Relaxed surfaces of Sr2BiO4 (Pbam)

Miller indices refer to the conventional cell with roughly a = 6.2 Å, b = 10.4 Å, c = 3.6 Å. A slab's termination, or an adsorbate's site, needn't be the most stable one. Unless it was free, the lattice is the bulk crystal's, which may come from another functional.

A (111) slab (6 Bi, 24 O and 12 Sr atoms), relaxed in RPBE with the first 14 atoms held:
42
Lattice="7.2498 0 0 1.8184 11.0481 0 0 0 23.4407" pbc="T T F"
O 6.489 1.417 10.713
O 2.13 3.064 10.758
Sr 7.755 7.037 10.957
O 6.664 9.527 11.037
Sr 4.004 1.384 11.391
O 5.271 6.694 11.543
Bi 7.238 3.289 11.72
Bi 4.522 8.813 11.72
O 3.773 10.932 11.897
Sr 3.221 5.194 12.049
O 2.38 8.1 12.404
Sr 8.538 10.59 12.484
O 5.096 3.514 12.682
O 7.986 5.162 12.728
O 0.914 2.407 7.846
O 4.037 3.996 8.133
Sr 2.1 8.034 8.112
O 8.485 10.263 8.337
Sr 5.722 2.253 8.359
O 7.116 7.468 8.604
Bi 1.999 4.024 8.747
Bi 6.427 9.746 8.759
O 3.858 0.758 9.058
Sr 5.116 6.04 9.094
Sr 1.339 0.456 9.348
O 2.533 6.078 9.645
O 3.986 8.841 9.63
O 6.761 4.381 9.969
O 0.464 2.198 13.471
O 4.692 0.501 13.796
O 5.058 8.785 13.811
Sr 5.887 6.123 14.092
Sr 2.109 0.538 14.347
O 3.367 5.82 14.383
Bi 5.227 2.554 14.694
Bi 2.618 7.881 14.681
O 1.928 10.158 14.836
Sr 1.504 4.325 15.082
O 7.808 7.363 15.104
O 3.189 2.582 15.308
Sr 6.944 9.593 15.329
O 6.312 4.171 15.595

A (111) slab with H added as an adsorbate (6 Bi, 1 H, 24 O and 12 Sr atoms), relaxed in RPBE with the first 24 atoms held:
43
Lattice="7.2498 0 0 1.8184 11.0481 0 0 0 23.4407" pbc="T T F"
O 0.914 2.407 6.596
O 4.037 3.996 6.883
Sr 2.1 8.034 6.862
Sr 5.722 2.253 7.109
O 8.485 10.263 7.087
O 7.116 7.468 7.354
Bi 1.999 4.024 7.497
Bi 6.427 9.746 7.509
O 3.858 0.758 7.808
Sr 5.116 6.04 7.844
Sr 1.339 0.456 8.098
O 2.533 6.078 8.395
O 3.986 8.841 8.38
O 6.761 4.381 8.719
O 6.489 1.417 9.463
O 2.13 3.064 9.508
Sr 7.755 7.037 9.707
O 6.664 9.527 9.787
Sr 4.004 1.384 10.141
O 5.271 6.694 10.293
Bi 7.238 3.289 10.47
Bi 4.522 8.813 10.47
O 3.773 10.932 10.647
Sr 3.221 5.194 10.799
Sr 8.569 10.612 11.141
O 2.509 8.11 11.177
O 7.95 5.06 11.43
O 5.148 3.481 11.506
O 0.539 2.226 12.209
O 4.691 0.503 12.475
O 5.073 8.764 12.552
Sr 5.911 6.127 12.817
Sr 2.093 0.516 13.083
O 3.399 5.807 13.137
Bi 5.217 2.363 13.46
Bi 2.665 7.906 13.455
O 1.928 10.172 13.531
O 7.84 7.415 13.686
Sr 1.602 4.268 13.787
Sr 6.948 9.589 13.991
O 3.2 2.484 14.107
O 6.576 4.515 14.688
H 6.132 4.611 15.543

A (111) slab with OH added as an adsorbate (6 Bi, 1 H, 25 O and 12 Sr atoms), relaxed in RPBE with the first 24 atoms held:
44
Lattice="7.2498 0 0 1.8184 11.0481 0 0 0 23.4407" pbc="T T F"
O 0.914 2.407 6.596
O 4.037 3.996 6.883
Sr 2.1 8.034 6.862
Sr 5.722 2.253 7.109
O 8.485 10.263 7.087
O 7.116 7.468 7.354
Bi 1.999 4.024 7.497
Bi 6.427 9.746 7.509
O 3.858 0.758 7.808
Sr 5.116 6.04 7.844
Sr 1.339 0.456 8.098
O 2.533 6.078 8.395
O 3.986 8.841 8.38
O 6.761 4.381 8.719
O 6.489 1.417 9.463
O 2.13 3.064 9.508
Sr 7.755 7.037 9.707
O 6.664 9.527 9.787
Sr 4.004 1.384 10.141
O 5.271 6.694 10.293
Bi 7.238 3.289 10.47
Bi 4.522 8.813 10.47
O 3.773 10.932 10.647
Sr 3.221 5.194 10.799
O 2.504 8.09 11.185
Sr 8.611 10.621 11.213
O 5.12 3.548 11.329
O 7.968 5.01 11.477
O 7.419 2.114 12.314
O 5.148 8.773 12.517
O 4.804 0.62 12.577
Sr 5.88 6.153 12.821
O 3.436 5.821 13.117
Bi 5.264 2.566 13.237
Sr 2.197 0.396 13.405
Bi 2.668 7.908 13.484
O 1.924 10.072 13.532
O 3.251 2.713 13.752
Sr 1.548 4.463 13.879
O 7.912 7.163 13.89
Sr 6.914 9.507 14.199
O 6.259 3.987 14.321
O 5.133 10.497 15.421
H 4.823 10.663 16.321

A (111) slab with OH added as an adsorbate (6 Bi, 1 H, 25 O and 12 Sr atoms), relaxed in RPBE with the first 24 atoms held:
44
Lattice="7.2498 0 0 1.8184 11.0481 0 0 0 23.4407" pbc="T T F"
O 0.914 2.407 6.596
O 4.037 3.996 6.883
Sr 2.1 8.034 6.862
Sr 5.722 2.253 7.109
O 8.485 10.263 7.087
O 7.116 7.468 7.354
Bi 1.999 4.024 7.497
Bi 6.427 9.746 7.509
O 3.858 0.758 7.808
Sr 5.116 6.04 7.844
Sr 1.339 0.456 8.098
O 2.533 6.078 8.395
O 3.986 8.841 8.38
O 6.761 4.381 8.719
O 6.489 1.417 9.463
O 2.13 3.064 9.508
Sr 7.755 7.037 9.707
O 6.664 9.527 9.787
Sr 4.004 1.384 10.141
O 5.271 6.694 10.293
Bi 7.238 3.289 10.47
Bi 4.522 8.813 10.47
O 3.773 10.932 10.647
Sr 3.221 5.194 10.799
Sr 8.58 10.59 11.111
O 2.515 8.077 11.168
O 5.17 3.51 11.362
O 7.979 5.023 11.46
O 7.531 2.112 12.295
O 4.794 0.591 12.45
O 5.128 8.842 12.542
Sr 5.879 6.151 12.85
Sr 2.122 0.495 13.078
O 3.395 5.82 13.119
Bi 5.286 2.452 13.363
O 2.003 10.095 13.433
Bi 2.658 7.891 13.481
O 3.229 2.66 13.693
Sr 1.539 4.353 13.814
O 7.857 7.331 13.874
Sr 7.063 9.753 14.14
O 6.262 4.011 14.284
O 5.442 1.045 15.177
H 5.565 1.601 15.962

A (111) slab with OH added as an adsorbate (6 Bi, 1 H, 25 O and 12 Sr atoms), relaxed in RPBE with the first 24 atoms held:
44
Lattice="7.2498 0 0 1.8184 11.0481 0 0 0 23.4407" pbc="T T F"
O 0.914 2.407 6.596
O 4.037 3.996 6.883
Sr 2.1 8.034 6.862
Sr 5.722 2.253 7.109
O 8.485 10.263 7.087
O 7.116 7.468 7.354
Bi 1.999 4.024 7.497
Bi 6.427 9.746 7.509
O 3.858 0.758 7.808
Sr 5.116 6.04 7.844
Sr 1.339 0.456 8.098
O 2.533 6.078 8.395
O 3.986 8.841 8.38
O 6.761 4.381 8.719
O 6.489 1.417 9.463
O 2.13 3.064 9.508
Sr 7.755 7.037 9.707
O 6.664 9.527 9.787
Sr 4.004 1.384 10.141
O 5.271 6.694 10.293
Bi 7.238 3.289 10.47
Bi 4.522 8.813 10.47
O 3.773 10.932 10.647
Sr 3.221 5.194 10.799
O 2.486 8.123 11.149
Sr 8.537 10.692 11.21
O 8.006 5.059 11.446
O 5.182 3.51 11.478
O 0.476 2.114 12.165
O 4.68 0.295 12.592
O 4.909 8.678 12.585
Sr 5.948 6.085 12.872
Sr 2.22 0.637 13.104
O 3.426 6.049 13.207
Bi 2.785 8.024 13.374
Bi 5.346 2.543 13.558
O 2.077 9.99 13.565
O 3.23 2.747 13.916
Sr 1.532 4.447 13.904
O 8.063 7.364 13.875
Sr 6.768 9.46 14.116
O 6.394 4.28 14.341
O 4.278 8.458 15.118
H 3.978 8.083 15.963

A (111) slab (6 Bi, 24 O and 12 Sr atoms), relaxed in RPBE with the first 24 atoms held:
42
Lattice="7.2498 0 0 1.8184 11.0481 0 0 0 23.4407" pbc="T T F"
O 0.914 2.407 6.596
O 4.037 3.996 6.883
Sr 2.1 8.034 6.862
Sr 5.722 2.253 7.109
O 8.485 10.263 7.087
O 7.116 7.468 7.354
Bi 1.999 4.024 7.497
Bi 6.427 9.746 7.509
O 3.858 0.758 7.808
Sr 5.116 6.04 7.844
Sr 1.339 0.456 8.098
O 2.533 6.078 8.395
O 3.986 8.841 8.38
O 6.761 4.381 8.719
O 6.489 1.417 9.463
O 2.13 3.064 9.508
Sr 7.755 7.037 9.707
O 6.664 9.527 9.787
Sr 4.004 1.384 10.141
O 5.271 6.694 10.293
Bi 7.238 3.289 10.47
Bi 4.522 8.813 10.47
O 3.773 10.932 10.647
Sr 3.221 5.194 10.799
O 2.504 8.115 11.185
Sr 8.572 10.636 11.165
O 5.135 3.495 11.424
O 7.962 5.046 11.43
O 0.446 2.159 12.212
O 4.712 0.506 12.526
O 5.093 8.785 12.553
Sr 5.889 6.107 12.835
Sr 2.118 0.531 13.092
O 3.376 5.811 13.117
Bi 5.257 2.537 13.432
Bi 2.671 7.89 13.467
O 1.953 10.142 13.543
Sr 1.526 4.322 13.829
O 7.853 7.34 13.791
O 3.21 2.581 14.032
Sr 6.973 9.577 14.02
O 6.334 4.164 14.335

A (130) slab (6 Bi, 24 O and 12 Sr atoms), relaxed in RPBE:
42
Lattice="3.6309 0 0 0 21.6002 0 0 0 24.3343" pbc="T T F"
O 1.815 18.079 8.146
O 0 15.314 8.323
O 1.815 21.473 8.287
Sr 0 19.734 8.521
Sr 0 1.397 8.923
O 0 3.955 9.114
Bi 1.815 5.454 9.052
Bi 1.815 16.355 9.223
O 0 7.158 9.448
Sr 0 9.503 9.476
Sr 0 13.152 9.64
O 1.815 11.197 9.656
O 0 17.174 10.454
O 1.815 14.64 10.553
O 1.815 1.927 10.873
O 0 20.935 11.084
O 1.815 5.286 11.189
Sr 0 3.531 11.713
O 0 9.484 11.943
Sr 0 6.882 11.96
Bi 1.815 0.275 12.167
Bi 1.815 11.075 12.167
O 0 12.666 12.391
Sr 0 15.269 12.374
Sr 0 18.62 12.621
O 1.815 16.864 13.145
O 0 1.215 13.25
O 1.815 20.223 13.462
O 1.815 7.511 13.781
O 0 4.976 13.88
Sr 0 8.999 14.695
O 1.815 10.954 14.678
Sr 0 12.648 14.858
O 0 14.992 14.887
Bi 1.815 5.795 15.111
O 0 18.196 15.22
Bi 1.815 16.696 15.282
Sr 0 20.754 15.411
Sr 0 2.417 15.814
O 1.815 0.677 16.047
O 0 6.836 16.012
O 1.815 4.072 16.188

A (130) slab with H added as an adsorbate (12 Bi, 1 H, 48 O and 24 Sr atoms), relaxed in RPBE with the first 52 atoms held:
85
Lattice="7.2618 0 0 0 21.6002 0 0 0 24.3343" pbc="T T F"
O 1.815 18.079 6.896
O 5.446 18.079 6.896
O 1.815 21.473 7.037
O 5.446 21.473 7.037
O 0 15.314 7.073
O 3.631 15.314 7.073
Sr 0 19.734 7.271
Sr 3.631 19.734 7.271
Sr 0 1.397 7.673
Sr 3.631 1.397 7.673
Bi 1.815 5.454 7.802
Bi 5.446 5.454 7.802
O 0 3.955 7.864
O 3.631 3.955 7.864
Bi 1.815 16.355 7.973
Bi 5.446 16.355 7.973
O 0 7.158 8.198
O 3.631 7.158 8.198
Sr 0 9.503 8.226
Sr 3.631 9.503 8.226
O 1.815 11.197 8.406
O 5.446 11.197 8.406
Sr 0 13.152 8.39
Sr 3.631 13.152 8.39
O 0 17.174 9.204
O 3.631 17.174 9.204
O 1.815 14.64 9.303
O 5.446 14.64 9.303
O 1.815 1.927 9.623
O 5.446 1.927 9.623
O 0 20.935 9.834
O 3.631 20.935 9.834
O 1.815 5.286 9.939
O 5.446 5.286 9.939
Sr 0 3.531 10.463
Sr 3.631 3.531 10.463
Sr 0 6.882 10.71
Sr 3.631 6.882 10.71
O 0 9.484 10.693
O 3.631 9.484 10.693
Bi 1.815 0.275 10.917
Bi 5.446 0.275 10.917
Bi 1.815 11.075 10.917
Bi 5.446 11.075 10.917
O 0 12.666 11.141
O 3.631 12.666 11.141
Sr 0 15.269 11.124
Sr 3.631 15.269 11.124
Sr 0 18.62 11.371
Sr 3.631 18.62 11.371
O 1.815 16.864 11.895
O 5.446 16.864 11.895
O 0.062 1.224 12.059
O 3.569 1.224 12.059
O 5.446 20.215 12.233
O 1.815 20.253 12.292
O 1.815 7.496 12.511
O 5.446 7.512 12.512
O 3.658 4.895 12.693
O 7.235 4.895 12.693
Sr 0.002 8.97 13.432
Sr 3.629 8.97 13.432
O 1.815 10.928 13.438
O 5.446 10.943 13.431
Sr 0.022 12.595 13.606
Sr 3.609 12.595 13.606
O 0.243 14.922 13.638
O 3.388 14.922 13.638
Bi 1.815 5.782 13.906
Bi 5.446 5.807 13.894
Bi 1.815 16.412 14.01
O 3.808 18.327 14
O 7.085 18.327 14
Bi 5.446 16.957 14.075
Sr 3.706 20.768 14.09
Sr 7.187 20.768 14.09
Sr 3.697 2.561 14.42
Sr 7.195 2.561 14.42
O 5.446 0.733 14.748
O 3.633 6.833 14.783
O 7.26 6.833 14.783
O 1.815 4.009 14.974
O 5.446 4.084 15.026
O 1.815 0.639 15.136
H 1.815 0.669 16.106

A (130) slab with H added as an adsorbate (12 Bi, 1 H, 48 O and 24 Sr atoms), relaxed in RPBE with the first 52 atoms held:
85
Lattice="7.2618 0 0 0 21.6002 0 0 0 24.3343" pbc="T T F"
O 1.815 18.079 6.896
O 5.446 18.079 6.896
O 1.815 21.473 7.037
O 5.446 21.473 7.037
O 0 15.314 7.073
O 3.631 15.314 7.073
Sr 0 19.734 7.271
Sr 3.631 19.734 7.271
Sr 0 1.397 7.673
Sr 3.631 1.397 7.673
Bi 1.815 5.454 7.802
Bi 5.446 5.454 7.802
O 0 3.955 7.864
O 3.631 3.955 7.864
Bi 1.815 16.355 7.973
Bi 5.446 16.355 7.973
O 0 7.158 8.198
O 3.631 7.158 8.198
Sr 0 9.503 8.226
Sr 3.631 9.503 8.226
O 1.815 11.197 8.406
O 5.446 11.197 8.406
Sr 0 13.152 8.39
Sr 3.631 13.152 8.39
O 0 17.174 9.204
O 3.631 17.174 9.204
O 1.815 14.64 9.303
O 5.446 14.64 9.303
O 1.815 1.927 9.623
O 5.446 1.927 9.623
O 0 20.935 9.834
O 3.631 20.935 9.834
O 1.815 5.286 9.939
O 5.446 5.286 9.939
Sr 0 3.531 10.463
Sr 3.631 3.531 10.463
Sr 0 6.882 10.71
Sr 3.631 6.882 10.71
O 0 9.484 10.693
O 3.631 9.484 10.693
Bi 1.815 0.275 10.917
Bi 5.446 0.275 10.917
Bi 1.815 11.075 10.917
Bi 5.446 11.075 10.917
O 0 12.666 11.141
O 3.631 12.666 11.141
Sr 0 15.269 11.124
Sr 3.631 15.269 11.124
Sr 0 18.62 11.371
Sr 3.631 18.62 11.371
O 1.815 16.864 11.895
O 5.446 16.864 11.895
O 3.714 1.23 12.062
O 7.178 1.23 12.062
O 1.815 20.211 12.25
O 5.446 20.243 12.281
O 1.815 7.524 12.512
O 5.446 7.498 12.506
O 0.036 4.904 12.713
O 3.595 4.904 12.713
Sr 3.633 8.987 13.428
Sr 7.259 8.987 13.428
O 1.815 10.947 13.43
O 5.446 10.932 13.435
Sr 3.654 12.6 13.607
Sr 7.239 12.6 13.607
O 3.872 14.923 13.636
O 7.021 14.923 13.636
H 5.446 0.872 13.726
Bi 1.815 5.834 13.905
Bi 5.446 5.806 13.914
Bi 5.446 16.422 14.011
O 0.171 18.304 14.01
O 3.46 18.304 14.01
Bi 1.815 16.931 14.075
Sr 0.108 20.745 14.114
Sr 3.523 20.745 14.114
Sr 0.084 2.608 14.49
Sr 3.547 2.608 14.49
O 5.446 0.758 14.699
O 1.815 0.745 14.779
O 3.636 6.865 14.782
O 7.257 6.865 14.782
O 5.446 4.057 15.006
O 1.815 4.156 15.094

A (130) slab (12 Bi, 48 O and 24 Sr atoms), relaxed in RPBE with the first 52 atoms held:
84
Lattice="7.2618 0 0 0 21.6002 0 0 0 24.3343" pbc="T T F"
O 1.815 18.079 6.896
O 5.446 18.079 6.896
O 1.815 21.473 7.037
O 5.446 21.473 7.037
O 0 15.314 7.073
O 3.631 15.314 7.073
Sr 0 19.734 7.271
Sr 3.631 19.734 7.271
Sr 0 1.397 7.673
Sr 3.631 1.397 7.673
Bi 1.815 5.454 7.802
Bi 5.446 5.454 7.802
O 0 3.955 7.864
O 3.631 3.955 7.864
Bi 1.815 16.355 7.973
Bi 5.446 16.355 7.973
O 0 7.158 8.198
O 3.631 7.158 8.198
Sr 0 9.503 8.226
Sr 3.631 9.503 8.226
O 1.815 11.197 8.406
O 5.446 11.197 8.406
Sr 0 13.152 8.39
Sr 3.631 13.152 8.39
O 0 17.174 9.204
O 3.631 17.174 9.204
O 1.815 14.64 9.303
O 5.446 14.64 9.303
O 1.815 1.927 9.623
O 5.446 1.927 9.623
O 0 20.935 9.834
O 3.631 20.935 9.834
O 1.815 5.286 9.939
O 5.446 5.286 9.939
Sr 0 3.531 10.463
Sr 3.631 3.531 10.463
Sr 0 6.882 10.71
Sr 3.631 6.882 10.71
O 0 9.484 10.693
O 3.631 9.484 10.693
Bi 1.815 0.275 10.917
Bi 5.446 0.275 10.917
Bi 1.815 11.075 10.917
Bi 5.446 11.075 10.917
O 0 12.666 11.141
O 3.631 12.666 11.141
Sr 0 15.269 11.124
Sr 3.631 15.269 11.124
Sr 0 18.62 11.371
Sr 3.631 18.62 11.371
O 1.815 16.864 11.895
O 5.446 16.864 11.895
O 0.004 1.22 11.994
O 3.627 1.22 11.994
O 1.815 20.231 12.214
O 5.446 20.241 12.201
O 1.815 7.507 12.524
O 5.446 7.506 12.523
O 0 4.965 12.646
O 3.631 4.965 12.646
Sr 3.633 8.989 13.44
Sr 7.26 8.989 13.44
O 1.815 10.928 13.434
O 5.446 10.941 13.428
Sr 0.023 12.607 13.609
Sr 3.608 12.607 13.609
O 0.245 14.92 13.633
O 3.386 14.92 13.633
Bi 1.815 5.804 13.869
Bi 5.446 5.804 13.87
Bi 1.815 16.432 14.009
O 3.786 18.315 13.975
O 7.107 18.315 13.975
Bi 5.446 16.97 14.074
Sr 3.639 20.811 14.148
Sr 7.254 20.811 14.148
Sr 0.002 2.46 14.56
Sr 3.629 2.46 14.56
O 1.815 0.734 14.794
O 5.446 0.736 14.78
O 0 6.851 14.761
O 3.631 6.851 14.761
O 1.815 4.104 14.974
O 5.446 4.105 14.978

A (130) slab with OH added as an adsorbate (12 Bi, 1 H, 49 O and 24 Sr atoms), relaxed in RPBE with the first 52 atoms held:
86
Lattice="7.2618 0 0 0 21.6002 0 0 0 24.3343" pbc="T T F"
O 1.815 18.079 6.896
O 5.446 18.079 6.896
O 1.815 21.473 7.037
O 5.446 21.473 7.037
O 0 15.314 7.073
O 3.631 15.314 7.073
Sr 0 19.734 7.271
Sr 3.631 19.734 7.271
Sr 0 1.397 7.673
Sr 3.631 1.397 7.673
Bi 1.815 5.454 7.802
Bi 5.446 5.454 7.802
O 0 3.955 7.864
O 3.631 3.955 7.864
Bi 1.815 16.355 7.973
Bi 5.446 16.355 7.973
O 0 7.158 8.198
O 3.631 7.158 8.198
Sr 0 9.503 8.226
Sr 3.631 9.503 8.226
O 1.815 11.197 8.406
O 5.446 11.197 8.406
Sr 0 13.152 8.39
Sr 3.631 13.152 8.39
O 0 17.174 9.204
O 3.631 17.174 9.204
O 1.815 14.64 9.303
O 5.446 14.64 9.303
O 1.815 1.927 9.623
O 5.446 1.927 9.623
O 0 20.935 9.834
O 3.631 20.935 9.834
O 1.815 5.286 9.939
O 5.446 5.286 9.939
Sr 0 3.531 10.463
Sr 3.631 3.531 10.463
Sr 0 6.882 10.71
Sr 3.631 6.882 10.71
O 0 9.484 10.693
O 3.631 9.484 10.693
Bi 1.815 0.275 10.917
Bi 5.446 0.275 10.917
Bi 1.815 11.075 10.917
Bi 5.446 11.075 10.917
O 0 12.666 11.141
O 3.631 12.666 11.141
Sr 0 15.269 11.124
Sr 3.631 15.269 11.124
Sr 0 18.62 11.371
Sr 3.631 18.62 11.371
O 1.815 16.864 11.895
O 5.446 16.864 11.895
O 3.637 1.216 11.992
O 7.256 1.216 11.991
O 1.815 20.247 12.202
O 5.446 20.236 12.217
O 1.816 7.464 12.504
O 5.446 7.476 12.501
O 3.635 4.924 12.64
O 7.257 4.924 12.64
O 1.816 10.791 13.144
Sr 3.638 9.011 13.427
Sr 7.255 9.011 13.426
O 5.447 10.873 13.403
O 3.883 14.968 13.61
O 7.01 14.968 13.61
Sr 0.047 12.617 13.827
Sr 3.584 12.617 13.825
Bi 1.816 5.797 13.858
Bi 5.446 5.795 13.855
Bi 5.446 16.432 14.004
O 0.173 18.325 13.975
O 3.455 18.325 13.976
Bi 1.815 16.94 14.063
Sr 0.01 20.807 14.155
Sr 3.62 20.807 14.155
Sr 3.633 2.487 14.546
Sr 7.26 2.486 14.544
O 0 6.828 14.735
O 3.631 6.827 14.736
O 1.815 0.74 14.771
O 5.446 0.73 14.79
O 1.815 4.102 14.971
O 5.447 4.103 14.976
O 1.816 12.622 15.499
H 1.816 13.232 16.251

A (111) slab with N added as an adsorbate (6 Bi, 1 N, 24 O and 12 Sr atoms), relaxed in RPBE with the first 24 atoms held:
43
Lattice="7.2498 0 0 1.8184 11.0481 0 0 0 23.4407" pbc="T T F"
O 0.914 2.407 6.596
O 4.037 3.996 6.883
Sr 2.1 8.034 6.862
Sr 5.722 2.253 7.109
O 8.485 10.263 7.087
O 7.116 7.468 7.354
Bi 1.999 4.024 7.497
Bi 6.427 9.746 7.509
O 3.858 0.758 7.808
Sr 5.116 6.04 7.844
Sr 1.339 0.456 8.098
O 2.533 6.078 8.395
O 3.986 8.841 8.38
O 6.761 4.381 8.719
O 6.489 1.417 9.463
O 2.13 3.064 9.508
Sr 7.755 7.037 9.707
O 6.664 9.527 9.787
Sr 4.004 1.384 10.141
O 5.271 6.694 10.293
Bi 7.238 3.289 10.47
Bi 4.522 8.813 10.47
O 3.773 10.932 10.647
Sr 3.221 5.194 10.799
Sr 8.529 10.572 11.055
O 2.254 8.168 11.328
O 5.184 3.45 11.466
O 8.013 4.99 11.482
O 0.385 2.095 12.268
O 4.851 0.335 12.562
Sr 5.86 5.993 12.869
Sr 2.256 0.596 13.019
O 3.296 5.934 13.196
Bi 5.445 2.41 13.467
Bi 2.461 7.869 13.485
O 7.448 7.583 13.71
O 4.284 9.331 13.706
Sr 1.566 4.201 13.844
O 3.362 2.605 13.862
O 6.406 4.12 14.302
Sr 6.482 9.578 14.347
N 6.353 0.735 15.208
O 0.233 0.928 15.58

A (111) slab with N added as an adsorbate (6 Bi, 1 N, 24 O and 12 Sr atoms), relaxed in RPBE with the first 24 atoms held:
43
Lattice="7.2498 0 0 1.8184 11.0481 0 0 0 23.4407" pbc="T T F"
O 0.914 2.407 6.596
O 4.037 3.996 6.883
Sr 2.1 8.034 6.862
Sr 5.722 2.253 7.109
O 8.485 10.263 7.087
O 7.116 7.468 7.354
Bi 1.999 4.024 7.497
Bi 6.427 9.746 7.509
O 3.858 0.758 7.808
Sr 5.116 6.04 7.844
Sr 1.339 0.456 8.098
O 2.533 6.078 8.395
O 3.986 8.841 8.38
O 6.761 4.381 8.719
O 6.489 1.417 9.463
O 2.13 3.064 9.508
Sr 7.755 7.037 9.707
O 6.664 9.527 9.787
Sr 4.004 1.384 10.141
O 5.271 6.694 10.293
Bi 7.238 3.289 10.47
Bi 4.522 8.813 10.47
O 3.773 10.932 10.647
Sr 3.221 5.194 10.799
Sr 8.52 10.633 11.181
O 2.325 8.095 11.287
O 5.169 3.477 11.534
O 7.981 5.06 11.452
O 0.545 2.198 12.203
O 4.653 0.251 12.559
Sr 5.916 5.939 12.903
O 5.308 8.479 12.939
Sr 2.179 0.594 13.1
O 3.328 5.94 13.198
Bi 2.463 7.9 13.424
Bi 5.355 2.469 13.595
O 1.997 10.088 13.608
Sr 1.537 4.231 13.86
N 4.573 8.872 13.912
O 3.266 2.592 14.088
O 7.799 7.422 14.052
O 6.394 4.178 14.407
Sr 7.057 9.846 14.357

A (111) slab with N added as an adsorbate (6 Bi, 1 N, 24 O and 12 Sr atoms), relaxed in RPBE with the first 24 atoms held:
43
Lattice="7.2498 0 0 1.8184 11.0481 0 0 0 23.4407" pbc="T T F"
O 0.914 2.407 6.596
O 4.037 3.996 6.883
Sr 2.1 8.034 6.862
Sr 5.722 2.253 7.109
O 8.485 10.263 7.087
O 7.116 7.468 7.354
Bi 1.999 4.024 7.497
Bi 6.427 9.746 7.509
O 3.858 0.758 7.808
Sr 5.116 6.04 7.844
Sr 1.339 0.456 8.098
O 2.533 6.078 8.395
O 3.986 8.841 8.38
O 6.761 4.381 8.719
O 6.489 1.417 9.463
O 2.13 3.064 9.508
Sr 7.755 7.037 9.707
O 6.664 9.527 9.787
Sr 4.004 1.384 10.141
O 5.271 6.694 10.293
Bi 7.238 3.289 10.47
Bi 4.522 8.813 10.47
O 3.773 10.932 10.647
Sr 3.221 5.194 10.799
Sr 8.704 10.522 11.062
O 2.503 8.114 11.202
O 7.944 5.066 11.433
O 5.051 3.536 11.501
O 4.85 0.034 12.206
O 7.574 2.195 12.224
O 5.106 8.654 12.551
Sr 5.871 6.167 12.743
N 4.221 0.712 13.103
O 3.411 5.855 13.111
Sr 1.74 0.85 13.456
Bi 2.744 7.933 13.478
Bi 4.988 2.849 13.639
O 1.884 10.143 13.562
Sr 1.412 4.67 13.937
O 7.932 7.24 13.872
Sr 6.954 9.44 14.081
O 2.996 2.917 14.353
O 6.178 4.338 14.447

A (111) slab with N added as an adsorbate (6 Bi, 1 N, 24 O and 12 Sr atoms), relaxed in RPBE with the first 24 atoms held:
43
Lattice="7.2498 0 0 1.8184 11.0481 0 0 0 23.4407" pbc="T T F"
O 0.914 2.407 6.596
O 4.037 3.996 6.883
Sr 2.1 8.034 6.862
Sr 5.722 2.253 7.109
O 8.485 10.263 7.087
O 7.116 7.468 7.354
Bi 1.999 4.024 7.497
Bi 6.427 9.746 7.509
O 3.858 0.758 7.808
Sr 5.116 6.04 7.844
Sr 1.339 0.456 8.098
O 2.533 6.078 8.395
O 3.986 8.841 8.38
O 6.761 4.381 8.719
O 6.489 1.417 9.463
O 2.13 3.064 9.508
Sr 7.755 7.037 9.707
O 6.664 9.527 9.787
Sr 4.004 1.384 10.141
O 5.271 6.694 10.293
Bi 7.238 3.289 10.47
Bi 4.522 8.813 10.47
O 3.773 10.932 10.647
Sr 3.221 5.194 10.799
Sr 8.561 10.51 11.118
O 5.07 3.443 11.55
O 2.205 7.972 11.462
O 7.923 5.057 11.551
O 0.466 2.253 12.326
O 4.754 0.463 12.575
Sr 5.815 6.161 12.719
Sr 2.025 0.414 13.062
O 3.519 5.69 13.193
Bi 5.213 2.349 13.438
O 4.855 8.659 13.419
Bi 2.816 7.917 13.536
O 1.866 10.028 13.634
Sr 1.741 4.117 13.747
O 3.202 2.319 14.137
Sr 6.875 9.756 14.287
O 7.127 7.295 15.082
O 7.078 5.162 15.216
N 7.118 6.273 15.849

A (130) slab with N added as an adsorbate (12 Bi, 1 N, 48 O and 24 Sr atoms), relaxed in RPBE with the first 52 atoms held:
85
Lattice="7.2618 0 0 0 21.6002 0 0 0 24.3343" pbc="T T F"
O 1.815 18.079 6.896
O 5.446 18.079 6.896
O 1.815 21.473 7.037
O 5.446 21.473 7.037
O 0 15.314 7.073
O 3.631 15.314 7.073
Sr 0 19.734 7.271
Sr 3.631 19.734 7.271
Sr 0 1.397 7.673
Sr 3.631 1.397 7.673
Bi 1.815 5.454 7.802
Bi 5.446 5.454 7.802
O 0 3.955 7.864
O 3.631 3.955 7.864
Bi 1.815 16.355 7.973
Bi 5.446 16.355 7.973
O 0 7.158 8.198
O 3.631 7.158 8.198
Sr 0 9.503 8.226
Sr 3.631 9.503 8.226
O 1.815 11.197 8.406
O 5.446 11.197 8.406
Sr 0 13.152 8.39
Sr 3.631 13.152 8.39
O 0 17.174 9.204
O 3.631 17.174 9.204
O 1.815 14.64 9.303
O 5.446 14.64 9.303
O 1.815 1.927 9.623
O 5.446 1.927 9.623
O 0 20.935 9.834
O 3.631 20.935 9.834
O 1.815 5.286 9.939
O 5.446 5.286 9.939
Sr 0 3.531 10.463
Sr 3.631 3.531 10.463
Sr 0 6.882 10.71
Sr 3.631 6.882 10.71
O 0 9.484 10.693
O 3.631 9.484 10.693
Bi 1.815 0.275 10.917
Bi 5.446 0.275 10.917
Bi 1.815 11.075 10.917
Bi 5.446 11.075 10.917
O 0 12.666 11.141
O 3.631 12.666 11.141
Sr 0 15.269 11.124
Sr 3.631 15.269 11.124
Sr 0 18.62 11.371
Sr 3.631 18.62 11.371
O 1.815 16.864 11.895
O 5.446 16.864 11.895
O 0.006 1.203 12.011
O 3.631 1.196 12.017
O 1.818 20.207 12.215
O 5.452 20.202 12.221
O 1.801 7.474 12.517
O 5.437 7.477 12.516
O 3.625 4.927 12.665
O 7.259 4.924 12.667
Sr 7.246 8.893 13.438
Sr 3.61 8.987 13.446
O 1.799 10.842 13.416
O 5.322 10.889 13.442
Sr 3.505 12.726 13.621
Sr 7.201 12.325 13.671
O 3.935 15.072 13.664
O 6.96 14.707 13.784
Bi 1.812 5.778 13.883
Bi 5.431 5.778 13.88
N 1.035 14.616 13.874
Bi 5.29 16.763 14.047
O 0.118 18.199 13.991
O 3.682 18.274 13.969
Bi 1.848 16.893 14.079
Sr 0.016 20.828 14.137
Sr 3.644 20.878 14.101
Sr 7.26 2.474 14.534
Sr 3.629 2.48 14.615
O 1.815 0.724 14.786
O 5.457 0.724 14.785
O 3.625 6.829 14.767
O 7.252 6.819 14.773
O 1.811 4.089 15.013
O 5.445 4.092 15.015
